Relaxed surfaces of Ni5Si2 (Cccm)

Miller indices refer to the conventional cell with roughly a = 5.7 Å, b = 11.1 Å, c = 4.9 Å. A slab's termination, or an adsorbate's site, needn't be the most stable one. Unless it was free, the lattice is the bulk crystal's, which may come from another functional.

A (112) slab (50 Ni and 20 Si atoms), relaxed in r2SCAN:
70
Lattice="6.1905 0 0 -1.0249 11.177 0 0 0 24.2803" pbc="T T F"
Si 0.713 5.968 7.147
Ni 3.859 2.415 7.378
Ni 0.188 8.128 7.462
Si -0.55 10.392 7.571
Ni 3.474 11.022 7.638
Ni 0.006 1.513 7.705
Ni 2.554 7.176 7.731
Ni 2.511 4.749 7.785
Ni -0.102 4.026 7.917
Si 2.034 9.376 7.985
Ni 2.222 0.446 8.24
Ni 4.813 6.15 8.195
Si 1.794 2.736 8.371
Ni 4.296 8.782 8.45
Si 4.359 1.425 9.241
Ni 3.985 3.689 9.4
Ni 0.795 6.617 9.46
Ni 0.31 9.237 9.539
Si 3.053 5.976 9.672
Ni 0.029 0.142 9.819
Ni 0.023 2.607 9.916
Ni 2.542 8.227 9.997
Si -0.446 4.901 10.136
Ni 2.509 10.698 10.151
Ni 2.251 1.633 10.396
Ni 1.805 4.252 10.455
Ni 4.811 7.199 10.457
Si 4.388 9.438 10.766
Si 0.734 8.09 11.47
Ni 4.419 2.052 11.557
Ni 3.966 4.771 11.595
Ni 0.316 10.333 11.682
Si 0.485 1.426 11.884
Ni 2.638 6.836 12.006
Ni 0.017 3.7 12.082
Ni 2.566 9.309 12.198
Ni -0.056 6.174 12.274
Si 3.123 0.407 12.396
Ni 2.267 2.676 12.599
Ni 4.808 8.238 12.685
Ni 4.354 10.957 12.723
Si 1.849 4.919 12.811
Si 4.385 3.571 13.514
Ni 3.962 5.81 13.824
Ni 0.777 8.757 13.826
Ni 1.357 0.199 13.884
Ni 0.074 2.312 14.129
Si 3.029 8.108 14.144
Ni 0.041 4.782 14.283
Ni 2.56 10.402 14.365
Ni 3.578 1.691 14.462
Si -0.471 7.034 14.608
Ni 2.273 3.772 14.741
Ni 1.788 6.392 14.82
Ni 4.788 9.32 14.881
Si 5.439 0.407 15.039
Ni 4.478 4.227 15.83
Si 0.789 10.273 15.909
Ni 1.386 1.386 16.04
Ni 3.96 6.859 16.085
Si 0.549 3.633 16.296
Ni 2.685 8.983 16.363
Ni 0.029 5.833 16.55
Ni 0.072 8.261 16.495
Ni 3.602 0.319 16.576
Ni 5.3 1.988 16.642
Si 3.132 2.617 16.71
Ni 2.394 4.882 16.818
Ni 4.915 10.594 16.903
Si 1.87 7.041 17.134

A (130) slab (40 Ni and 16 Si atoms), relaxed in r2SCAN:
56
Lattice="4.868 0 0 0 10.1132 0 0 0 25.5738" pbc="T T F"
Ni 0 0.277 7.115
Si 2.434 10.054 7.065
Ni 1.196 8.208 7.434
Ni 3.672 8.208 7.434
Si 0 6.123 7.816
Ni 2.434 1.979 8.004
Ni 1.232 4.161 8.138
Ni 3.636 4.161 8.138
Si 0 2.234 8.211
Ni 2.434 6.289 8.351
Ni 1.217 0.171 9.211
Ni 3.651 0.171 9.211
Ni 0 7.763 9.45
Si 2.434 8.325 9.396
Si 2.434 4.654 10.044
Ni 0 5.159 10.022
Ni 1.21 2.692 10.203
Ni 3.658 2.692 10.203
Si 0 0.693 11.047
Ni 2.434 6.688 11.075
Ni 1.219 8.847 11.311
Ni 3.649 8.847 11.311
Ni 2.434 0.896 11.435
Si 0 6.858 11.549
Ni 1.213 4.846 12.163
Ni 3.655 4.846 12.163
Ni 0 2.478 12.368
Si 2.434 2.918 12.363
Si 2.434 9.428 13.211
Ni 0 9.869 13.206
Ni 1.213 7.501 13.411
Ni 3.655 7.501 13.411
Si 0 5.489 14.024
Ni 2.434 1.338 14.139
Ni 1.219 3.5 14.263
Ni 3.649 3.5 14.263
Si 0 1.54 14.526
Ni 2.434 5.658 14.499
Ni 1.21 9.654 15.371
Ni 3.658 9.654 15.371
Si 2.434 7.693 15.53
Ni 0 7.188 15.552
Ni 0 4.584 16.124
Si 2.434 4.021 16.177
Ni 1.217 2.062 16.362
Ni 3.651 2.062 16.362
Ni 2.434 6.058 17.223
Si 0 0 17.363
Ni 1.232 8.185 17.436
Ni 3.636 8.185 17.436
Ni 2.434 0.254 17.57
Si 0 6.224 17.758
Ni 1.196 4.138 18.14
Ni 3.672 4.138 18.14
Ni 0 1.957 18.458
Si 2.434 2.293 18.509

A (110) slab (30 Ni and 12 Si atoms), relaxed in r2SCAN:
42
Lattice="4.868 0 0 0 6.1905 0 0 0 28.3906" pbc="T T F"
Ni 0 2.823 7.15
Si 2.434 3.119 7.302
Ni 2.434 0.855 7.936
Ni 1.224 4.891 8.126
Ni 3.644 4.891 8.126
Si 0 0.724 8.159
Ni 1.209 2.55 9.206
Ni 3.659 2.55 9.206
Si 0 4.383 9.955
Ni 1.21 0.298 10.218
Ni 3.658 0.298 10.218
Ni 2.434 4.328 10.438
Si 2.434 2.054 11.117
Ni 0 2.499 11.345
Ni 0 5.238 12.023
Si 2.434 5.656 12.239
Ni 2.434 3.391 12.941
Ni 1.221 1.231 13.08
Ni 3.647 1.231 13.08
Si 0 3.348 13.42
Ni 1.223 5.166 14.195
Ni 3.645 5.166 14.195
Si 0 0.793 14.971
Ni 1.221 2.91 15.31
Ni 3.647 2.91 15.31
Ni 2.434 0.75 15.449
Si 2.434 4.676 16.151
Ni 0 5.094 16.368
Ni 0 1.641 17.046
Si 2.434 2.087 17.274
Ni 2.434 6.003 17.953
Ni 1.21 3.842 18.173
Ni 3.658 3.842 18.173
Si 0 5.948 18.435
Ni 1.209 1.591 19.184
Ni 3.659 1.591 19.184
Si 0 3.417 20.232
Ni 1.224 5.44 20.264
Ni 3.644 5.44 20.264
Ni 2.434 3.286 20.455
Si 2.434 1.022 21.089
Ni 0 1.318 21.241

A (021) slab (30 Ni and 12 Si atoms), relaxed in r2SCAN:
42
Lattice="5.6549 0 0 2.8274 7.3502 0 0 0 23.5622" pbc="T T F"
Ni 2.709 5.169 7.144
Ni 2.937 1.733 7.194
Ni 6.665 3.278 7.212
Si 4.39 3.509 7.15
Si 7.15 7.209 7.262
Ni 5.616 5.542 7.351
Ni 0.866 0.057 7.634
Ni 4.783 1.669 8.751
Ni 2.896 3.571 8.919
Ni 2.874 0.1 9.03
Si 1.357 1.852 8.953
Si 4.142 5.669 9.075
Ni 5.631 3.977 9.24
Ni 7.565 5.834 9.355
Ni 0.913 0.068 10.593
Ni 2.785 1.968 10.739
Si 4.339 0.272 10.818
Si 7.171 4.042 10.94
Ni 5.635 5.854 10.881
Ni 5.632 2.331 10.99
Ni 3.743 4.254 11.129
Ni 7.567 5.803 12.434
Ni 2.85 0.375 12.573
Si 4.139 6.014 12.622
Si 4.144 2.434 12.744
Ni 5.675 4.203 12.681
Ni 5.697 0.738 12.824
Ni 1.915 2.639 12.969
Ni 3.745 4.223 14.207
Ni 5.679 6.08 14.322
Ni 5.608 2.606 14.532
Si 7.167 4.388 14.488
Si 1.471 0.855 14.609
Ni 2.759 6.486 14.643
Ni 3.699 1.037 14.812
Ni 1.962 2.649 15.928
Ni 5.694 4.515 16.211
Si 4.16 2.848 16.3
Ni 4.645 6.779 16.35
Ni 5.545 0.974 16.368
Ni 2.945 4.887 16.418
Si 6.92 6.547 16.412

A (221) slab (50 Ni and 20 Si atoms), relaxed in r2SCAN:
70
Lattice="6.1905 0 0 2.5828 10.9588 0 0 0 24.254" pbc="T T F"
Si 8.059 9.126 6.981
Si 3.063 0.74 7.147
Ni 6.348 7.571 7.077
Ni 2.284 4.696 7.357
Ni 3.811 10.265 7.356
Ni 5.973 3.677 7.567
Ni 5.315 0.48 7.745
Ni 4.508 5.931 7.796
Ni 3.585 2.817 7.925
Ni 2.328 7.061 8.077
Si 4.361 8.234 8.102
Ni 6.165 9.723 8.121
Si 6.702 5.665 8.25
Ni 1.296 1.519 8.324
Si 5.439 2.339 9.201
Ni 2.198 9.176 9.249
Si 3.193 5.061 9.343
Ni 3.57 0.867 9.41
Ni 1.378 3.616 9.496
Ni 6.201 7.657 9.539
Ni 4.403 10.127 9.849
Ni 5.429 4.744 9.964
Ni 3.62 7.384 10.159
Ni 5.852 0.378 10.353
Ni 3.629 3.079 10.439
Ni 1.381 5.814 10.548
Si 6.633 9.884 10.484
Si 1.758 1.643 10.554
Si 5.453 6.691 11.442
Ni 5.868 2.557 11.462
Si 3.128 9.384 11.531
Ni 3.617 5.263 11.587
Ni 7.532 7.958 11.66
Ni 3.645 1.051 11.844
Ni 1.848 3.594 12.107
Ni 5.368 9.086 12.147
Ni 0.988 0.671 12.41
Ni 5.874 4.723 12.594
Si 4.087 3.297 12.723
Ni 3.599 7.418 12.667
Si 1.762 5.99 12.812
Ni 7.538 10.124 12.792
Si 2.875 0.079 13.701
Ni 5.834 6.866 13.706
Si 6.773 2.796 13.77
Ni 3.586 9.602 13.815
Ni 4.971 1.344 13.901
Ni 3.595 5.297 14.095
Ni 7.977 7.936 14.29
Ni 2.813 2.554 14.405
Ni 7.205 5.024 14.715
Ni 1.062 0.855 14.844
Ni 5.837 9.064 14.758
Si 4.023 7.62 14.911
Ni 5.017 3.504 15.005
Si 7.967 10.342 15.053
Ni 3.337 0.203 15.93
Si 6.704 7.016 16.004
Ni 1.05 2.957 16.133
Si 2.854 4.447 16.152
Ni 4.888 5.619 16.177
Ni 3.63 9.863 16.329
Ni 5.508 1.241 16.509
Ni 2.707 6.75 16.458
Ni 7.433 9.003 16.687
Ni 3.405 2.416 16.898
Ni 4.931 7.984 16.897
Si 1.57 0.982 17.107
Ni 7.057 5.11 17.177
Si 5.347 3.554 17.273

A (120) slab (60 Ni and 24 Si atoms), relaxed in r2SCAN:
84
Lattice="4.868 0 0 0 15.7868 0 0 0 25.0482" pbc="T T F"
Ni 2.434 11.983 7.347
Si 0 11.99 7.387
Si 2.434 4.154 7.513
Ni 0 7.742 7.537
Si 0 0.213 7.602
Ni 1.193 2.303 7.613
Ni 3.675 2.303 7.613
Si 2.434 8.103 7.589
Ni 1.208 14.004 7.594
Ni 3.66 14.004 7.594
Ni 0 4.522 7.656
Ni 1.21 10.002 7.894
Ni 3.658 10.002 7.894
Ni 2.434 0.249 8.124
Ni 2.434 6.055 8.653
Si 0 6.143 9.22
Ni 0 1.504 9.518
Ni 1.202 12.233 9.463
Ni 3.666 12.233 9.463
Si 2.434 14.166 9.545
Si 2.434 2.067 9.553
Ni 1.225 8.094 9.608
Ni 3.643 8.094 9.608
Ni 0 14.634 9.634
Ni 1.227 4.061 9.736
Ni 3.641 4.061 9.736
Si 0 10.053 9.791
Ni 2.434 10.178 10.24
Ni 2.434 0.155 10.934
Ni 1.216 6.262 11.231
Ni 3.652 6.262 11.231
Si 0 0.234 11.425
Ni 1.221 2.235 11.528
Ni 3.647 2.235 11.528
Ni 0 11.504 11.48
Si 2.434 8.21 11.611
Si 2.434 11.977 11.55
Si 0 4.213 11.656
Ni 0 8.684 11.698
Ni 1.216 13.915 11.687
Ni 3.652 13.915 11.687
Ni 2.434 4.326 12.133
Ni 2.434 10.062 12.915
Ni 1.216 0.473 13.361
Ni 3.652 0.473 13.361
Ni 0 5.705 13.35
Si 2.434 6.178 13.437
Si 0 10.175 13.392
Si 2.434 2.411 13.498
Ni 1.221 12.154 13.52
Ni 3.647 12.154 13.52
Ni 0 2.884 13.568
Si 0 14.154 13.623
Ni 1.216 8.126 13.817
Ni 3.652 8.126 13.817
Ni 2.434 14.233 14.114
Ni 2.434 4.21 14.808
Si 0 4.335 15.258
Ni 1.227 10.327 15.312
Ni 3.641 10.327 15.312
Ni 1.225 6.294 15.44
Ni 3.643 6.294 15.44
Ni 0 15.541 15.414
Si 2.434 0.222 15.503
Si 2.434 12.321 15.495
Ni 0 12.884 15.53
Ni 1.202 2.155 15.585
Ni 3.666 2.155 15.585
Si 0 8.245 15.828
Ni 2.434 8.333 16.395
Ni 2.434 14.139 16.924
Ni 1.21 4.386 17.154
Ni 3.658 4.386 17.154
Ni 0 9.866 17.392
Ni 1.193 12.085 17.435
Ni 3.675 12.085 17.435
Si 0 14.175 17.446
Ni 1.208 0.384 17.454
Ni 3.66 0.384 17.454
Si 2.434 6.285 17.459
Ni 0 6.647 17.511
Si 2.434 10.234 17.535
Si 0 2.398 17.661
Ni 2.434 2.405 17.701

A (223) slab (80 Ni and 32 Si atoms), relaxed in r2SCAN with the first 42 atoms held:
112
Lattice="6.1905 0 0 1.5579 17.9597 0 0 0 25.1834" pbc="T T F"
Si 5.732 8.218 10.728
Ni 4.827 10.516 10.694
Si 4.417 12.776 10.684
Ni 1.363 1.359 10.808
Ni 6.191 5.938 10.751
Ni 6.228 3.45 10.907
Ni 1.789 7.637 11.103
Ni 3.377 16.651 11.081
Ni 3.57 2.878 11.276
Ni 3.608 0.391 11.433
Ni 2.245 4.969 11.376
Si 6.939 11.512 11.499
Ni 6.529 13.772 11.49
Si 5.624 16.07 11.456
Si 5.442 1.682 12.048
Ni 2.583 12.804 12.114
Si 2.124 15.084 12.091
Ni 7.41 17.382 12.057
Ni 3.946 8.225 12.172
Ni 2.62 10.317 12.271
Ni 4.401 5.558 12.444
Ni 4.372 14.503 12.467
Ni 6.153 9.744 12.64
Ni 4.827 11.835 12.739
Si 0.458 4.976 12.819
Ni 6.191 7.257 12.796
Si 1.773 0.419 12.863
Ni 1.363 2.679 12.853
Ni 2.245 6.289 13.421
Si 1.835 8.548 13.411
Ni 3.608 1.71 13.478
Si 3.149 3.991 13.455
Ni 6.529 15.092 13.535
Ni 5.203 17.183 13.634
Ni 5.397 3.41 13.83
Ni 6.984 12.424 13.808
Ni 2.545 16.61 14.004
Ni 5.852 0.742 14.103
Si 4.356 7.285 14.226
Ni 3.946 9.545 14.217
Si 3.041 11.843 14.183
Ni 2.583 14.123 14.16
Si 5.708 13.316 7.42
Ni 5.355 15.603 7.363
Si 6.912 8.883 7.533
Ni 6.425 11.06 7.576
Ni 3.571 13.919 7.554
Si 2.073 12.356 7.949
Ni 2.577 10.146 7.972
Si 7.057 16.961 7.981
Ni 7.436 14.588 8.091
Ni 3.846 5.439 8.239
Ni 2.506 7.766 8.356
Ni 4.348 11.77 8.475
Ni 6.102 7.103 8.608
Ni 4.816 9.203 8.578
Si 3.303 15.831 8.605
Ni 6.199 4.605 8.662
Ni 1.215 0.031 8.804
Si 0.474 2.33 8.768
Ni 4.497 2.955 8.773
Si 1.797 5.871 9.24
Si 3.094 1.339 9.319
Ni 2.228 3.592 9.316
Ni 5.116 17.086 9.282
Ni 6.521 12.45 9.487
Ni 5.181 14.59 9.575
Ni 5.353 0.755 9.764
Ni 6.996 9.795 9.757
Ni 2.604 14.044 9.989
Ni 7.373 16.055 10.031
Ni 3.974 6.94 10.099
Si 3.062 9.211 10.074
Ni 2.57 11.489 10.075
Si 4.364 4.686 10.209
Ni 6.205 8.599 14.836
Si 5.703 10.858 14.838
Ni 4.806 13.149 14.805
Si 4.421 15.428 14.778
Ni 1.352 4.004 14.934
Ni 6.241 6.121 14.978
Ni 1.823 1.356 15.129
Ni 1.78 10.274 15.168
Ni 3.553 5.534 15.388
Ni 2.23 7.609 15.434
Si 4.051 0.781 15.538
Ni 3.574 3.086 15.506
Ni 6.538 16.388 15.624
Si 7.016 14.162 15.665
Ni 5.861 2.095 16.117
Si 5.425 4.32 16.068
Si 2.189 17.62 16.11
Ni 2.687 12.898 16.289
Ni 2.661 15.411 16.259
Ni 4.447 8.194 16.433
Ni 3.965 10.792 16.356
Ni 6.28 12.271 16.546
Ni 4.385 17.169 16.51
Ni 5.001 14.595 16.713
Ni 6.203 9.885 16.949
Ni 1.347 5.413 16.972
Si 6.694 7.67 16.984
Si 1.738 3.124 17.087
Ni 5.099 0.085 17.419
Ni 2.364 8.961 17.351
Si 1.865 11.14 17.392
Ni 5.256 6.054 17.487
Si 3.099 6.704 17.511
Ni 3.645 1.925 17.566
Ni 3.544 4.396 17.614
Ni 1.311 1.049 17.67
Ni 5.853 3.509 18.039

A (223) slab (80 Ni and 32 Si atoms), relaxed in r2SCAN:
112
Lattice="6.1905 0 0 1.5579 17.9597 0 0 0 24.9107" pbc="T T F"
Ni 5.326 15.508 7.314
Si 5.688 13.253 7.447
Ni 2.386 1.928 7.546
Si 6.916 8.866 7.571
Ni 6.406 11.031 7.623
Ni 3.551 13.867 7.593
Ni 4.871 0.887 7.664
Si 7.132 16.771 7.792
Ni 2.566 10.127 8.013
Si 2.051 12.316 7.984
Ni 7.417 14.519 8.135
Ni 3.8 5.447 8.227
Ni 2.506 7.744 8.385
Si 0.348 2.308 8.518
Ni 4.333 11.738 8.519
Ni 4.382 3.034 8.615
Ni 6.137 4.619 8.604
Ni 6.084 7.075 8.595
Ni 4.825 9.191 8.606
Si 3.314 15.82 8.574
Ni 1.175 0.028 8.657
Si 1.767 5.837 9.229
Ni 5.201 17.072 9.182
Ni 2.141 3.587 9.277
Si 3.227 1.273 9.401
Ni 6.504 12.431 9.547
Ni 5.185 14.592 9.581
Ni 7.001 9.829 9.814
Ni 5.44 0.791 9.984
Ni 2.626 14.08 10.042
Ni 7.396 16.128 9.981
Ni 3.994 6.911 10.098
Si 3.053 9.213 10.092
Ni 2.559 11.522 10.126
Si 4.325 4.658 10.214
Ni 6.207 3.359 10.748
Ni 6.191 5.851 10.745
Si 5.758 8.194 10.677
Ni 4.815 10.513 10.714
Si 4.427 12.785 10.72
Ni 1.428 1.329 10.761
Ni 3.412 16.605 10.895
Ni 1.807 7.565 11.069
Ni 3.546 2.811 11.23
Ni 2.224 4.9 11.351
Si 5.638 16.077 11.415
Ni 3.599 0.316 11.461
Ni 6.574 13.831 11.5
Si 6.925 11.555 11.61
Si 5.455 1.709 12.099
Ni 3.97 8.259 12.128
Si 2.162 15.159 12.109
Ni 7.46 17.353 12.121
Ni 2.584 12.833 12.175
Ni 2.615 10.34 12.278
Ni 4.393 14.506 12.444
Ni 4.381 5.555 12.466
Ni 6.158 9.721 12.633
Ni 6.189 7.228 12.736
Si 1.761 0.392 12.811
Ni 1.313 2.708 12.79
Si 6.611 4.902 12.801
Ni 4.803 11.802 12.783
Si 1.848 8.506 13.3
Ni 3.616 1.786 13.45
Ni 2.199 6.23 13.411
Si 3.135 3.984 13.495
Ni 6.549 15.161 13.56
Ni 5.227 17.25 13.681
Ni 6.967 12.496 13.841
Ni 5.361 3.456 14.016
Ni 5.787 0.772 14.149
Si 4.347 7.275 14.19
Ni 3.958 9.548 14.196
Si 3.015 11.867 14.234
Ni 2.582 14.21 14.166
Ni 2.566 16.702 14.163
Si 4.448 15.403 14.697
Ni 6.214 8.539 14.785
Si 5.72 10.848 14.819
Ni 4.779 13.15 14.812
Ni 1.775 1.31 14.927
Ni 1.377 3.933 14.93
Ni 6.147 5.981 14.869
Ni 1.772 10.232 15.096
Ni 3.588 5.469 15.329
Ni 2.269 7.63 15.364
Si 3.988 0.828 15.51
Ni 6.632 16.474 15.634
Ni 3.573 2.989 15.729
Si 7.007 14.224 15.682
Ni 6.04 2.074 16.254
Si 5.459 4.241 16.337
Ni 3.949 10.869 16.305
Ni 2.69 12.986 16.316
Ni 2.637 15.442 16.307
Ni 4.391 17.027 16.296
Ni 4.441 8.323 16.392
Si 2.235 17.753 16.393
Ni 6.268 12.317 16.525
Ni 4.973 14.614 16.684
Ni 1.356 5.542 16.776
Si 6.723 7.745 16.927
Ni 6.207 9.934 16.898
Si 1.642 3.29 17.119
Ni 2.344 1.214 17.246
Ni 5.222 6.194 17.317
Ni 2.367 9.03 17.288
Si 1.857 11.195 17.34
Ni 4.83 0.173 17.364
Si 3.085 6.808 17.464
Ni 3.447 4.552 17.597

A (150) slab (50 Ni and 20 Si atoms), relaxed in r2SCAN:
70
Lattice="4.868 0 0 0 15.1719 0 0 0 23.4984" pbc="T T F"
Si 0 2.407 7.121
Si 2.434 11.384 7.438
Ni 0 11.69 7.406
Ni 2.434 2.86 7.465
Ni 1.22 6.955 7.498
Ni 3.648 6.955 7.498
Ni 1.252 0.616 7.653
Ni 3.616 0.616 7.653
Ni 0 4.479 7.932
Si 2.434 5.073 7.903
Ni 2.434 13.599 7.865
Ni 1.212 9.569 8.013
Ni 3.656 9.569 8.013
Si 0 13.893 8.035
Si 0 7.8 9.129
Si 2.434 1.534 9.415
Ni 0 1.895 9.391
Ni 1.218 12.15 9.438
Ni 3.65 12.15 9.438
Ni 2.434 8.051 9.539
Ni 1.213 5.89 9.728
Ni 3.655 5.89 9.728
Ni 2.434 3.738 9.925
Ni 1.213 14.774 9.91
Ni 3.655 14.774 9.91
Si 2.434 10.262 9.961
Ni 0 9.803 10.115
Si 0 3.997 10.251
Si 0 13.052 11.131
Ni 0 7.276 11.417
Ni 1.223 2.279 11.491
Ni 3.645 2.279 11.491
Si 2.434 6.802 11.542
Ni 2.434 13.325 11.504
Ni 1.225 11.174 11.749
Ni 3.643 11.174 11.749
Si 2.434 0.374 11.957
Ni 1.223 4.897 12.007
Ni 3.645 4.897 12.007
Ni 2.434 9.023 11.995
Ni 0 15.072 12.081
Si 0 9.296 12.367
Si 0 3.179 13.247
Ni 0 12.545 13.384
Si 2.434 12.086 13.537
Ni 2.434 3.438 13.573
Ni 1.213 7.574 13.589
Ni 3.655 7.574 13.589
Ni 1.213 1.287 13.77
Ni 3.655 1.287 13.77
Ni 2.434 14.297 13.96
Ni 0 5.281 14.107
Si 2.434 5.642 14.083
Ni 1.218 10.198 14.06
Ni 3.65 10.198 14.06
Si 0 14.548 14.37
Si 0 8.455 15.464
Ni 1.212 12.779 15.485
Ni 3.656 12.779 15.485
Si 2.434 2.103 15.595
Ni 0 2.697 15.566
Ni 2.434 8.749 15.633
Ni 1.252 6.561 15.845
Ni 3.616 6.561 15.845
Ni 1.22 0.221 16
Ni 3.648 0.221 16
Ni 2.434 4.316 16.033
Ni 0 10.658 16.093
Si 2.434 10.964 16.06
Si 0 4.769 16.377

A (331) slab (70 Ni and 28 Si atoms), relaxed in r2SCAN:
98
Lattice="6.1905 0 0 2.5828 15.4461 0 0 0 25.5547" pbc="T T F"
Si 3.016 1.35 7.163
Si 8.031 14.223 7.299
Ni 3.792 15.366 7.537
Ni 6.342 12.698 7.607
Ni 3.372 3.608 7.738
Ni 5.289 1.146 7.768
Ni 1.261 2.173 8.324
Ni 2.306 9.889 8.274
Ni 6.151 14.97 8.37
Ni 4.512 11.16 8.525
Si 3.087 5.84 8.57
Ni 5.969 8.945 8.571
Si 4.372 13.479 8.555
Si 5.454 3.314 8.7
Ni 2.335 12.337 8.661
Ni 3.57 8.046 9.035
Si 6.716 10.981 9.024
Ni 1.305 4.481 9.066
Ni 5.33 5.674 9.176
Ni 3.598 1.802 9.355
Ni 8.385 14.591 9.545
Ni 1.32 6.831 9.666
Ni 1.829 0.146 10.031
Ni 6.21 13.117 10.046
Ni 3.64 4.098 10.065
Si 3.203 10.533 10.189
Ni 5.866 1.46 10.294
Si 5.449 7.808 10.341
Si 1.795 2.712 10.427
Ni 7.576 9.107 10.504
Si 4.066 0.031 10.695
Ni 3.617 12.944 10.697
Ni 3.612 6.388 10.801
Ni 5.44 10.308 10.842
Ni 5.894 3.754 11.013
Ni 7.583 11.429 11.286
Ni 3.651 8.708 11.523
Ni 1.86 4.88 11.621
Ni 5.891 6.058 11.739
Ni 3.674 2.308 11.757
Si 1.792 7.328 11.847
Si 3.103 15.131 11.783
Si 5.452 12.425 12.055
Ni 7.524 13.711 12.101
Si 4.146 4.636 12.269
Ni 0.937 2.026 12.362
Ni 3.629 11.023 12.388
Ni 5.354 14.89 12.436
Ni 5.894 8.351 12.569
Ni 4.929 0.542 12.985
Ni 1.861 9.448 13.118
Ni 3.695 6.866 13.193
Ni 3.587 13.316 13.167
Si 6.678 4.256 13.286
Ni 5.881 10.627 13.454
Si 7.954 11.913 13.5
Si 2.84 1.564 13.708
Ni 4.932 2.835 13.816
Ni 7.149 6.584 13.798
Si 4.112 9.208 13.772
Ni 2.773 4.012 13.934
Ni 0.982 0.184 14.032
Ni 5.823 12.91 14.269
Ni 4.93 5.138 14.541
Ni 7.966 14.03 14.713
Ni 1.02 2.504 14.754
Si 6.757 8.861 14.86
Ni 3.598 11.395 14.858
Si 2.838 6.181 15.128
Ni 5.83 15.232 15.051
Si 5.374 1.084 15.214
Ni 4.957 7.433 15.261
Si 4.013 13.806 15.366
Ni 0.992 4.795 15.489
Ni 2.803 8.746 15.524
Ni 7.196 11.222 15.509
Ni 3.312 2.062 15.889
Ni 5.021 9.748 16.01
Ni 7.225 7.09 16.2
Ni 5.493 3.218 16.378
Ni 1.063 0.846 16.519
Ni 3.327 4.411 16.488
Si 6.69 13.358 16.531
Si 5.369 5.578 16.855
Ni 4.88 12.001 16.893
Si 1.546 3.053 16.984
Si 2.843 10.86 17
Ni 2.703 13.179 17.03
Ni 7.437 15.394 16.984
Ni 3.372 6.719 17.231
Ni 7.255 9.368 17.185
Ni 4.909 14.45 17.281
Ni 1.26 5.285 17.816
Ni 5.534 7.746 17.786
Ni 7.064 11.641 17.948
Ni 3.423 8.973 18.017
Si 5.375 10.116 18.256
Si 1.616 7.542 18.392

A (151) slab (60 Ni and 24 Si atoms), relaxed in r2SCAN:
84
Lattice="7.4616 0 0 -3.2526 10.7422 0 0 0 24.9324" pbc="T T F"
Ni -0.6 3.023 7.356
Ni 2.424 8.039 7.353
Si 1.768 10.255 7.358
Ni 5.201 6.336 7.527
Si -1.651 10.264 7.682
Ni 1.454 1.773 7.817
Ni 2.971 5.482 7.801
Si 4.855 4.131 7.9
Ni 4.944 1.83 7.952
Si 1.137 4.2 7.992
Ni 0.095 8.816 8.016
Ni 6.967 0.313 8.169
Ni 0.799 6.505 8.195
Ni 4.577 8.561 8.415
Ni 3.43 0.345 8.892
Ni 2.975 3.207 8.928
Ni -0.775 4.866 9.084
Si -1.163 7.189 9.228
Si 2.77 7.086 9.372
Ni 2.34 9.369 9.417
Ni -0.17 2.34 9.618
Ni 4.426 5.612 9.901
Si 1.585 1.044 9.972
Si 5.414 0.952 9.958
Ni -1.221 9.479 9.964
Ni 5.11 3.287 10.087
Ni 1.455 5.127 10.168
Ni 0.799 7.742 10.425
Ni 4.568 7.919 10.796
Ni 3.959 10.6 10.789
Ni 3.493 1.725 11.009
Si 3.138 4 11.148
Si -0.414 3.927 11.242
Ni -0.815 6.164 11.277
Ni 0.925 10.08 11.296
Ni 2.947 6.383 11.74
Ni 1.263 2.5 11.8
Si 2.58 8.636 11.781
Ni 5.751 1.967 12.049
Si -0.983 8.544 11.982
Ni 1.945 0.094 12.054
Ni 5.092 4.543 12.285
Ni 1.336 4.822 12.648
Ni 0.678 7.398 12.883
Ni 4.484 9.271 12.879
Si -0.051 0.82 12.951
Ni 5.166 6.865 13.133
Si 3.849 0.729 13.151
Ni 3.481 2.982 13.193
Ni 2.251 10.027 13.636
Ni -0.218 3.201 13.655
Si -0.619 5.438 13.69
Si 3.29 5.365 13.784
Ni 2.936 7.64 13.923
Ni 1.861 1.446 14.137
Ni -0.783 9.507 14.144
Ni 5.629 1.623 14.507
Ni 4.974 4.238 14.765
Ni 1.319 6.078 14.845
Ni 2.002 3.753 15.031
Si 4.843 8.321 14.961
Si 1.015 8.413 14.974
Ni -3.064 10.628 14.968
Ni -0.863 7.025 15.315
Ni 0.836 10.738 15.515
Si 3.658 2.279 15.56
Si 0.13 2.176 15.704
Ni -0.258 4.499 15.849
Ni 3.453 6.158 16.004
Ni 2.998 9.02 16.04
Ni 1.851 0.803 16.518
Ni 5.629 2.86 16.738
Ni -0.539 9.052 16.763
Ni 6.334 0.549 16.916
Si 5.291 5.165 16.94
Si 1.573 5.234 17.033
Ni 1.485 7.535 16.981
Ni 3.457 3.883 17.131
Ni 4.974 7.592 17.116
Si -2.635 9.843 17.251
Ni 1.227 3.029 17.406
Ni 4.005 1.326 17.579
Ni -0.433 6.342 17.576
Si 1.408 9.852 17.575
